Relaxed structures: P6/mmm LaGa2(0001) on Fm-3m ThO2(111)

7 cells of LaGa2(0001) on 9 of ThO2(111), with [1-540] along [10-1]; the film is strained by +4.6% and +4.6% in the plane and −5.0% along its normal. The learned potential PET-MAD placed the film on the substrate, for up to three pairs of terminations. DFT then relaxed up to 6 Å on each side of the interface, with the rest of the substrate held and the rest of the film rigid, and the same atoms of each slab alone.

The interface (42 Ga, 21 La, 108 O and 54 Th atoms), relaxed in r2SCAN+rVV10:
225
Lattice="11.8573 0 0 -5.9287 10.2688 0 0 0 43.2" pbc="T T F"
O 3.948 0.001 6.661
O 7.9 0.001 6.661
O 11.853 0.001 6.661
O 1.972 3.424 6.661
O 5.924 3.424 6.661
O 9.877 3.424 6.661
O -0.005 6.847 6.661
O 3.948 6.847 6.661
O 7.9 6.847 6.661
Th 1.973 1.14 7.397
Th 5.926 1.14 7.397
Th 9.878 1.14 7.397
Th -0.003 4.563 7.397
Th 3.95 4.563 7.397
Th 7.902 4.563 7.397
Th -1.979 7.986 7.397
Th 1.973 7.986 7.397
Th 5.926 7.986 7.397
O -0.001 2.284 8.238
O 3.951 2.284 8.238
O 7.904 2.284 8.238
O -1.977 5.707 8.238
O 1.975 5.707 8.238
O 5.928 5.707 8.238
O -3.954 9.13 8.238
O -0.001 9.13 8.238
O 3.951 9.13 8.238
O 1.976 1.141 9.748
O 5.929 1.141 9.748
O 9.881 1.141 9.748
O 0 4.563 9.748
O 3.953 4.563 9.748
O 7.905 4.563 9.748
O -1.976 7.986 9.748
O 1.976 7.986 9.748
O 5.929 7.986 9.748
Th -0.002 2.282 10.566
Th 3.95 2.282 10.566
Th 7.903 2.282 10.566
Th -1.978 5.705 10.566
Th 1.974 5.705 10.566
Th 5.927 5.705 10.566
Th -3.955 9.128 10.566
Th -0.002 9.128 10.566
Th 3.95 9.128 10.566
O 0 0 11.383
O 3.952 0 11.383
O 7.905 0 11.383
O -1.976 3.423 11.383
O 1.976 3.423 11.383
O 5.929 3.423 11.383
O -3.952 6.846 11.383
O 0 6.846 11.383
O 3.952 6.846 11.383
O 0 2.282 12.996
O 3.952 2.282 12.996
O 7.905 2.282 12.996
O -1.976 5.705 12.996
O 1.976 5.705 12.996
O 5.929 5.705 12.996
O -3.952 9.128 12.996
O 0 9.128 12.996
O 3.952 9.128 12.996
Th 0 0 13.803
Th 3.952 0 13.803
Th 7.905 0 13.803
Th -1.976 3.423 13.803
Th 1.976 3.423 13.803
Th 5.929 3.423 13.803
Th -3.952 6.846 13.803
Th 0 6.846 13.803
Th 3.952 6.846 13.803
O 1.976 1.141 14.61
O 5.929 1.141 14.61
O 9.881 1.141 14.61
O 0 4.564 14.61
O 3.952 4.564 14.61
O 7.905 4.564 14.61
O -1.976 7.987 14.61
O 1.976 7.987 14.61
O 5.929 7.987 14.61
O 0 0 16.223
O 3.952 0 16.223
O 7.905 0 16.223
O -1.976 3.423 16.223
O 1.976 3.423 16.223
O 5.929 3.423 16.223
O -3.952 6.846 16.223
O 0 6.846 16.223
O 3.952 6.846 16.223
Th 1.976 1.141 17.03
Th 5.929 1.141 17.03
Th 9.881 1.141 17.03
Th 0 4.564 17.03
Th 3.952 4.564 17.03
Th 7.905 4.564 17.03
Th -1.976 7.987 17.03
Th 1.976 7.987 17.03
Th 5.929 7.987 17.03
O 0 2.282 17.837
O 3.952 2.282 17.837
O 7.905 2.282 17.837
O -1.976 5.705 17.837
O 1.976 5.705 17.837
O 5.929 5.705 17.837
O -3.952 9.128 17.837
O 0 9.128 17.837
O 3.952 9.128 17.837
O 1.978 1.139 19.454
O 5.929 1.141 19.452
O 9.881 1.148 19.456
O 0 4.563 19.453
O 3.945 4.56 19.457
O 7.902 4.565 19.454
O -1.972 7.982 19.455
O 1.977 7.989 19.454
O 5.929 7.986 19.451
Th -0.006 2.27 20.248
Th -1.985 5.715 20.245
Th 1.987 5.703 20.245
Th 3.956 2.268 20.266
Th 7.891 2.287 20.264
Th 5.922 5.705 20.265
Th -3.95 9.124 20.264
Th 0.009 9.138 20.261
Th 3.957 9.132 20.261
O 7.908 0.018 21.081
O -1.986 3.44 21.079
O 1.967 3.403 21.084
O 5.912 3.418 21.081
O 0.014 6.847 21.076
O 7.889 6.842 21.079
O 3.953 6.859 21.074
O -5.915 10.259 21.075
O -1.962 10.257 21.08
O -0.03 2.257 22.634
O -1.988 5.737 22.63
O 1.993 5.695 22.625
O 3.958 9.174 22.65
O 3.938 2.239 22.669
O 7.891 2.315 22.664
O 5.89 5.694 22.662
O -3.916 9.1 22.659
O 0.04 9.13 22.659
Th 1.911 3.356 23.426
Th -2.01 3.505 23.422
Th 0.079 6.824 23.41
Th 7.933 0.021 23.486
Th 5.891 3.432 23.501
Th 3.967 6.821 23.476
Th -3.942 6.883 23.48
Th -1.953 10.236 23.495
Th 5.899 10.259 23.484
O -0.011 4.556 24.158
O 1.944 1.015 24.291
O 5.961 1.132 24.332
O 3.842 4.507 24.3
O 7.815 4.657 24.296
O -1.876 7.942 24.333
O 2.089 8.029 24.278
O 5.917 8.002 24.278
O 9.884 1.238 24.367
La 10.197 2.312 26.711
La 3.029 4.181 26.698
La 6.915 5.388 26.732
La -0.996 7.271 26.705
La 3.433 8.509 26.692
La -4.052 10.076 26.718
La 5.985 1.173 26.764
Ga 0.987 2.211 28.485
Ga -2.373 5.015 28.476
Ga 1.747 6.522 28.46
Ga 11.158 0.159 28.689
Ga 8.584 0.58 28.71
Ga 3.503 1.708 28.741
Ga 7.777 3.069 28.728
Ga 4.354 6.114 28.718
Ga -3.34 7.495 28.69
Ga 6.037 8.003 28.688
Ga 0.899 8.961 28.697
Ga 5.253 3.639 28.794
Ga -1.654 9.488 28.758
Ga 0.123 4.59 28.899
La 10.286 2.612 30.845
La 6.048 1.15 30.877
La 2.656 4.11 30.866
La 6.91 5.559 30.87
La -0.743 7.027 30.851
La 3.483 8.481 30.856
La -4.135 9.979 30.864
Ga 11.122 0.18 32.902
Ga 8.581 0.669 32.902
Ga 3.499 1.647 32.902
Ga 0.958 2.136 32.902
Ga 7.734 3.114 32.902
Ga 5.193 3.603 32.902
Ga 0.111 4.581 32.902
Ga -2.429 5.07 32.902
Ga 4.346 6.048 32.902
Ga 1.805 6.537 32.902
Ga -3.276 7.515 32.902
Ga 6.04 8.004 32.902
Ga 0.958 8.982 32.902
Ga -1.583 9.471 32.902
La 6.044 1.159 34.984
La 10.279 2.626 34.984
La 2.656 4.093 34.984
La 6.891 5.56 34.984
La -0.732 7.027 34.984
La 3.503 8.494 34.984
La -4.119 9.961 34.984
Ga 11.122 0.175 36.646
Ga 8.581 0.664 36.646
Ga 3.5 1.642 36.646
Ga 0.958 2.131 36.646
Ga 7.734 3.109 36.646
Ga 5.193 3.598 36.646
Ga 0.112 4.576 36.646
Ga -2.43 5.065 36.646
Ga 4.346 6.043 36.646
Ga 1.805 6.532 36.646
Ga -3.276 7.51 36.646
Ga 6.04 7.999 36.646
Ga 0.959 8.976 36.646
Ga -1.583 9.466 36.646

The strained slab of P6/mmm LaGa2(0001) alone (42 Ga and 21 La atoms), relaxed in r2SCAN+rVV10:
63
Lattice="11.8573 0 0 -5.9287 10.2688 0 0 0 23.04" pbc="T T F"
La 6.033 1.157 6.565
La 10.27 2.621 6.564
La 2.645 4.091 6.564
La 6.876 5.556 6.564
La -0.74 7.02 6.565
La 3.494 8.488 6.565
La -4.135 9.96 6.564
Ga -3.29 7.513 8.347
Ga 11.108 0.178 8.355
Ga 8.574 0.665 8.416
Ga 3.485 1.644 8.352
Ga 0.952 2.132 8.422
Ga 7.722 3.113 8.353
Ga 5.187 3.598 8.414
Ga 0.098 4.577 8.356
Ga -2.436 5.066 8.417
Ga 4.334 6.046 8.357
Ga 1.799 6.532 8.413
Ga 6.034 8 8.423
Ga 0.945 8.98 8.352
Ga -1.59 9.466 8.415
La 6.028 1.155 10.606
La 10.263 2.622 10.607
La 2.64 4.09 10.607
La 6.875 5.556 10.606
La -0.748 7.024 10.606
La 3.487 8.49 10.607
La -4.136 9.956 10.606
Ga 11.11 0.177 12.643
Ga 8.569 0.666 12.643
Ga 3.487 1.644 12.643
Ga 0.946 2.133 12.643
Ga 7.722 3.111 12.643
Ga 5.181 3.6 12.643
Ga 0.099 4.578 12.643
Ga -2.442 5.067 12.643
Ga 4.334 6.045 12.643
Ga 1.793 6.534 12.643
Ga -3.289 7.512 12.643
Ga 6.028 8.001 12.643
Ga 0.946 8.979 12.643
Ga -1.595 9.468 12.643
La 6.032 1.156 14.726
La 10.267 2.623 14.726
La 2.644 4.09 14.726
La 6.879 5.557 14.726
La -0.744 7.024 14.726
La 3.491 8.491 14.726
La -4.132 9.958 14.726
Ga 11.11 0.172 16.387
Ga 8.569 0.661 16.387
Ga 3.487 1.639 16.387
Ga 0.946 2.128 16.387
Ga 7.722 3.106 16.387
Ga 5.181 3.595 16.387
Ga 0.099 4.573 16.387
Ga -2.442 5.062 16.387
Ga 4.334 6.04 16.387
Ga 1.793 6.529 16.387
Ga -3.288 7.507 16.387
Ga 6.028 7.996 16.387
Ga 0.946 8.973 16.387
Ga -1.595 9.463 16.387

The interface (42 Ga, 21 La, 108 O and 54 Th atoms), relaxed in r2SCAN+rVV10:
225
Lattice="11.8573 0 0 -5.9287 10.2688 0 0 0 43.2" pbc="T T F"
O 3.948 0.001 6.654
O 7.9 0.001 6.654
O 11.853 0.001 6.654
O 1.972 3.424 6.654
O 5.924 3.424 6.654
O 9.877 3.424 6.654
O -0.005 6.847 6.654
O 3.948 6.847 6.654
O 7.9 6.847 6.654
Th 1.973 1.14 7.39
Th 5.926 1.14 7.39
Th 9.878 1.14 7.39
Th -0.003 4.563 7.39
Th 3.95 4.563 7.39
Th 7.902 4.563 7.39
Th -1.979 7.986 7.39
Th 1.973 7.986 7.39
Th 5.926 7.986 7.39
O -0.001 2.284 8.231
O 3.951 2.284 8.231
O 7.904 2.284 8.231
O -1.977 5.707 8.231
O 1.975 5.707 8.231
O 5.928 5.707 8.231
O -3.954 9.13 8.231
O -0.001 9.13 8.231
O 3.951 9.13 8.231
O 1.976 1.141 9.741
O 5.929 1.141 9.741
O 9.881 1.141 9.741
O 0 4.563 9.741
O 3.953 4.563 9.741
O 7.905 4.563 9.741
O -1.976 7.986 9.741
O 1.976 7.986 9.741
O 5.929 7.986 9.741
Th -0.002 2.282 10.559
Th 3.95 2.282 10.559
Th 7.903 2.282 10.559
Th -1.978 5.705 10.559
Th 1.974 5.705 10.559
Th 5.927 5.705 10.559
Th -3.955 9.128 10.559
Th -0.002 9.128 10.559
Th 3.95 9.128 10.559
O 0 0 11.376
O 3.952 0 11.376
O 7.905 0 11.376
O -1.976 3.423 11.376
O 1.976 3.423 11.376
O 5.929 3.423 11.376
O -3.952 6.846 11.376
O 0 6.846 11.376
O 3.952 6.846 11.376
O 0 2.282 12.989
O 3.952 2.282 12.989
O 7.905 2.282 12.989
O -1.976 5.705 12.989
O 1.976 5.705 12.989
O 5.929 5.705 12.989
O -3.952 9.128 12.989
O 0 9.128 12.989
O 3.952 9.128 12.989
Th 0 0 13.796
Th 3.952 0 13.796
Th 7.905 0 13.796
Th -1.976 3.423 13.796
Th 1.976 3.423 13.796
Th 5.929 3.423 13.796
Th -3.952 6.846 13.796
Th 0 6.846 13.796
Th 3.952 6.846 13.796
O 1.976 1.141 14.603
O 5.929 1.141 14.603
O 9.881 1.141 14.603
O 0 4.564 14.603
O 3.952 4.564 14.603
O 7.905 4.564 14.603
O -1.976 7.987 14.603
O 1.976 7.987 14.603
O 5.929 7.987 14.603
O 0 0 16.216
O 3.952 0 16.216
O 7.905 0 16.216
O -1.976 3.423 16.216
O 1.976 3.423 16.216
O 5.929 3.423 16.216
O -3.952 6.846 16.216
O 0 6.846 16.216
O 3.952 6.846 16.216
Th 1.976 1.141 17.023
Th 5.929 1.141 17.023
Th 9.881 1.141 17.023
Th 0 4.564 17.023
Th 3.952 4.564 17.023
Th 7.905 4.564 17.023
Th -1.976 7.987 17.023
Th 1.976 7.987 17.023
Th 5.929 7.987 17.023
O 0 2.282 17.83
O 3.952 2.282 17.83
O 7.905 2.282 17.83
O -1.976 5.705 17.83
O 1.976 5.705 17.83
O 5.929 5.705 17.83
O -3.952 9.128 17.83
O 0 9.128 17.83
O 3.952 9.128 17.83
O 1.976 1.141 19.437
O 5.93 1.141 19.437
O 3.951 4.57 19.447
O -1.976 7.986 19.437
O 1.982 7.985 19.448
O 5.925 7.982 19.447
O 9.885 1.14 19.456
O -0.001 4.567 19.456
O 7.903 4.561 19.456
Th 3.938 2.266 20.248
Th 1.978 5.699 20.249
Th 5.934 5.708 20.249
Th -3.93 9.123 20.248
Th -0.006 9.149 20.248
Th 3.947 9.13 20.249
Th 0.004 2.29 20.26
Th 7.91 2.274 20.26
Th -1.985 5.704 20.261
O 3.953 -0.001 21.061
O 7.888 0.003 21.069
O -1.976 3.423 21.087
O 1.984 3.405 21.069
O 5.91 3.391 21.063
O 3.954 6.845 21.097
O -3.94 6.859 21.069
O -0.017 6.878 21.063
O -5.892 10.268 21.063
O 1.895 5.647 22.602
O 6.022 5.661 22.604
O 3.944 9.227 22.603
O 3.893 2.204 22.66
O 0.001 2.326 22.658
O 7.942 2.26 22.66
O -2.014 5.683 22.661
O -3.854 9.111 22.66
O -0.034 9.22 22.659
Th 5.87 3.449 23.41
Th 0.054 6.884 23.409
Th 5.936 10.203 23.409
Th 3.953 0 23.511
Th -1.975 3.422 23.486
Th 1.984 3.438 23.47
Th 3.953 6.846 23.458
Th 7.889 6.843 23.472
Th 1.989 10.255 23.471
O 3.936 4.575 23.928
O 1.996 7.996 23.93
O 5.928 7.965 23.929
O 1.905 1.07 24.277
O 9.975 1.143 24.298
O 5.905 1.234 24.285
O 7.86 4.483 24.305
O -0.042 4.641 24.302
O -1.877 7.962 24.281
Ga 1.505 0.62 26.269
Ga 10.51 1.019 26.271
Ga 5.719 1.816 26.272
Ga 7.498 4.066 26.274
Ga -0.217 5.155 26.269
Ga -1.286 7.837 26.269
Ga 3.21 2.469 26.738
Ga -3.746 8.386 26.741
Ga 3.03 9.228 26.748
Ga 0.534 9.673 26.749
Ga 2.355 4.853 26.756
Ga 6.485 6.451 26.759
Ga -1.972 3.415 26.941
Ga 3.952 6.838 26.877
La 4.973 4.329 28.337
La 1.268 7.219 28.336
La 5.621 8.973 28.341
La -1.977 10.267 28.343
La 8.113 1.461 28.365
La 0.608 2.862 28.368
La -2.778 5.933 28.364
Ga 1.414 0.484 30.553
Ga 10.73 0.973 30.553
Ga 5.649 1.951 30.553
Ga 3.108 2.44 30.553
Ga -1.974 3.418 30.553
Ga 7.343 3.907 30.553
Ga 2.261 4.885 30.553
Ga -0.28 5.374 30.553
Ga 6.496 6.352 30.553
Ga 3.955 6.841 30.553
Ga -1.127 7.819 30.553
Ga -3.668 8.308 30.553
Ga 3.108 9.286 30.553
Ga 0.567 9.775 30.553
La 8.195 1.463 32.552
La 0.572 2.93 32.552
La 4.807 4.397 32.552
La -2.815 5.864 32.552
La 1.42 7.331 32.552
La 5.654 8.798 32.552
La -1.968 10.265 32.552
Ga 1.412 0.48 34.82
Ga 10.729 0.969 34.787
Ga 5.647 1.947 34.82
Ga 3.107 2.436 34.787
Ga 9.881 3.414 34.82
Ga 7.342 3.903 34.787
Ga 2.259 4.881 34.82
Ga -0.281 5.37 34.787
Ga 6.494 6.348 34.82
Ga 3.954 6.837 34.787
Ga -1.129 7.815 34.82
Ga -3.669 8.304 34.787
Ga 3.106 9.282 34.82
Ga 0.566 9.771 34.787
La 8.188 1.463 36.55
La 0.566 2.93 36.55
La 4.8 4.397 36.55
La -2.822 5.864 36.55
La 1.413 7.331 36.55
La 5.647 8.798 36.55
La -1.975 10.265 36.55

The strained slab of P6/mmm LaGa2(0001) alone (42 Ga and 21 La atoms), relaxed in r2SCAN+rVV10:
63
Lattice="11.8573 0 0 -5.9287 10.2688 0 0 0 23.04" pbc="T T F"
Ga 1.425 0.48 6.574
Ga 10.738 0.965 6.576
Ga 5.66 1.947 6.574
Ga 3.115 2.432 6.576
Ga -1.963 3.414 6.574
Ga 7.35 3.898 6.575
Ga 2.272 4.881 6.574
Ga -0.273 5.365 6.576
Ga 6.506 6.348 6.574
Ga 3.962 6.832 6.576
Ga -1.116 7.815 6.574
Ga -3.661 8.299 6.575
Ga 3.119 9.282 6.574
Ga 0.574 9.766 6.575
La 8.198 1.456 8.252
La 0.575 2.922 8.253
La 4.81 4.389 8.252
La -2.813 5.856 8.252
La 1.422 7.323 8.252
La 5.657 8.79 8.252
La -1.966 10.257 8.252
Ga 1.422 0.479 10.419
Ga 10.738 0.968 10.419
Ga 5.657 1.946 10.419
Ga 3.116 2.435 10.419
Ga -1.966 3.413 10.419
Ga 7.351 3.901 10.419
Ga 2.269 4.88 10.419
Ga -0.272 5.369 10.419
Ga 6.504 6.346 10.419
Ga 3.963 6.835 10.419
Ga -1.119 7.813 10.419
Ga -3.66 8.302 10.419
Ga 3.116 9.28 10.419
Ga 0.575 9.769 10.419
La 8.203 1.457 12.418
La 0.581 2.924 12.418
La 4.815 4.391 12.418
La -2.807 5.858 12.418
La 1.428 7.325 12.418
La 5.662 8.792 12.418
La -1.96 10.259 12.418
Ga 1.42 0.474 14.686
Ga 10.738 0.964 14.653
Ga 5.655 1.941 14.686
Ga 3.115 2.431 14.653
Ga -1.968 3.408 14.686
Ga 7.35 3.898 14.653
Ga 2.267 4.875 14.686
Ga -0.273 5.365 14.653
Ga 6.502 6.342 14.686
Ga 3.962 6.832 14.653
Ga -1.121 7.809 14.686
Ga -3.661 8.299 14.653
Ga 3.114 9.276 14.686
Ga 0.574 9.765 14.653
La 8.196 1.457 16.416
La 0.574 2.924 16.416
La 4.808 4.391 16.416
La -2.814 5.858 16.416
La 1.421 7.325 16.416
La 5.655 8.792 16.416
La -1.967 10.259 16.416
